Relaxed structures: Fm-3m LiBr(100) on F-43m AlP(100)

2 cells of LiBr(100) on 2 of AlP(100), with [010] along [001]; the film is strained by +0.4% and +0.4% in the plane and +0.0% along its normal. The learned potential PET-MAD placed the film on the substrate, for up to three pairs of terminations. DFT then relaxed up to 6 Å on each side of the interface, with the rest of the substrate held and the rest of the film rigid, and the same atoms of each slab alone.

The interface (14 Al, 14 Br, 14 Li and 14 P atoms), relaxed in r2SCAN+rVV10:
56
Lattice="3.8633 3.8633 0 -3.8633 3.8633 0 0 0 50.4" pbc="T T F"
P -1.929 3.616 7.501
P 1.932 4.116 7.501
Al -1.928 5.798 7.529
Al -3.862 3.863 8.909
Al 0 3.86 8.911
P 0.017 1.929 10.301
P -0.017 5.794 10.299
Al -1.929 5.796 11.676
Al 1.932 5.794 11.651
P -1.932 3.863 13.028
P 1.932 3.863 13.028
Al 0 0 14.394
Al 0 3.863 14.394
P 0 1.932 15.76
P 0 5.795 15.76
Al -1.932 1.932 17.126
Al 1.932 1.932 17.126
P -1.932 3.863 18.492
P 1.932 3.863 18.492
Al 0 -0.001 19.864
Al 0 3.863 19.858
P 0.002 1.936 21.225
P 0.002 5.789 21.225
Al -1.93 1.931 22.604
Al -1.93 5.794 22.604
P -2.143 3.862 23.984
P 2.148 3.862 23.984
Al 0.003 3.861 24.592
Li -2.251 3.863 26.537
Li 2.26 3.863 26.535
Br 0.003 2.079 26.659
Br 0.002 5.646 26.659
Br -1.979 3.863 29.329
Br 1.984 3.863 29.329
Li 0.003 2.006 29.386
Li 0.002 5.72 29.386
Br 0.002 1.932 32.054
Li -1.929 3.863 32.054
Li 1.934 3.863 32.054
Br 0.002 5.795 32.054
Li 0.002 1.932 34.773
Br -1.929 3.863 34.773
Br 1.934 3.863 34.773
Li 0.002 5.795 34.773
Br 0.002 1.932 37.493
Li -1.929 3.863 37.493
Li 1.934 3.863 37.493
Br 0.002 5.795 37.493
Br -1.928 3.86 40.169
Br 1.935 3.86 40.169
Li 0.014 1.939 40.253
Li 0.014 5.802 40.253
Li -1.927 3.865 42.729
Li 1.936 3.865 42.729
Br 0.004 1.928 42.96
Br 0.004 5.791 42.96

The strained slab of Fm-3m LiBr(100) alone (14 Br and 14 Li atoms), relaxed in r2SCAN+rVV10:
28
Lattice="3.8633 3.8633 0 -3.8633 3.8633 0 0 0 30.24" pbc="T T F"
Br 0.003 1.928 6.934
Br 0.003 5.791 6.934
Li -1.929 3.862 7.165
Li 1.934 3.862 7.165
Li 0.001 1.933 9.641
Li 0.001 5.796 9.641
Br -1.93 3.862 9.724
Br 1.933 3.862 9.724
Br 0.001 1.932 12.4
Li -1.931 3.864 12.4
Li 1.932 3.864 12.4
Br 0.001 5.796 12.4
Li 0.001 1.932 15.12
Br -1.931 3.864 15.12
Br 1.932 3.864 15.12
Li 0.001 5.796 15.12
Br 0.001 1.932 17.839
Li -1.931 3.864 17.839
Li 1.932 3.864 17.839
Br 0.001 5.796 17.839
Br -1.93 3.86 20.515
Br 1.934 3.86 20.515
Li 0.013 1.94 20.599
Li 0.013 5.803 20.599
Li -1.929 3.866 23.075
Li 1.935 3.865 23.075
Br 0.002 1.928 23.306
Br 0.002 5.792 23.306

The interface (14 Al, 14 Br, 14 Li and 14 P atoms), relaxed in r2SCAN+rVV10:
56
Lattice="3.8633 3.8633 0 -3.8633 3.8633 0 0 0 51.84" pbc="T T F"
P -1.93 3.85 6.618
Al -3.37 3.862 8.31
Al -0.495 3.865 8.314
P 0.002 1.931 9.582
P -0.004 5.797 9.585
Al 1.932 1.963 10.965
Al 1.933 5.763 10.961
P -1.931 3.861 12.302
P 1.931 3.864 12.341
Al 0 0 13.682
Al 0 3.863 13.682
P 0 1.932 15.048
P 0 5.795 15.048
Al -1.932 1.932 16.414
Al 1.932 1.932 16.414
P -1.932 3.863 17.78
P 1.932 3.863 17.78
Al 0 0 19.146
Al 0 3.863 19.146
P -0.006 1.932 20.517
P 0.007 5.795 20.501
Al -1.914 5.796 21.857
Al 1.914 5.796 21.884
P -1.919 3.879 23.252
P 1.944 3.85 23.253
Al 0.011 0.476 24.533
Al 0.011 3.391 24.533
P -0.179 1.934 26.173
Br -1.887 3.892 28.934
Br 1.975 3.882 28.935
Li 0.062 1.96 29.067
Li 0.053 5.825 29.159
Li -1.89 3.89 31.621
Li 1.973 3.887 31.622
Br 0.041 1.956 31.695
Br 0.043 5.82 31.714
Li 0.042 1.957 34.402
Br -1.89 3.889 34.402
Br 1.973 3.889 34.402
Li 0.042 5.821 34.402
Br 0.042 1.957 37.122
Li -1.89 3.889 37.122
Li 1.973 3.889 37.122
Br 0.042 5.821 37.122
Li 0.042 1.957 39.842
Br -1.89 3.889 39.842
Br 1.973 3.889 39.842
Li 0.042 5.821 39.842
Br 0.043 1.954 42.518
Br 0.043 5.817 42.518
Li -1.878 3.896 42.601
Li 1.985 3.896 42.601
Li 0.044 1.959 45.077
Li 0.044 5.822 45.077
Br -1.889 3.885 45.308
Br 1.975 3.885 45.308
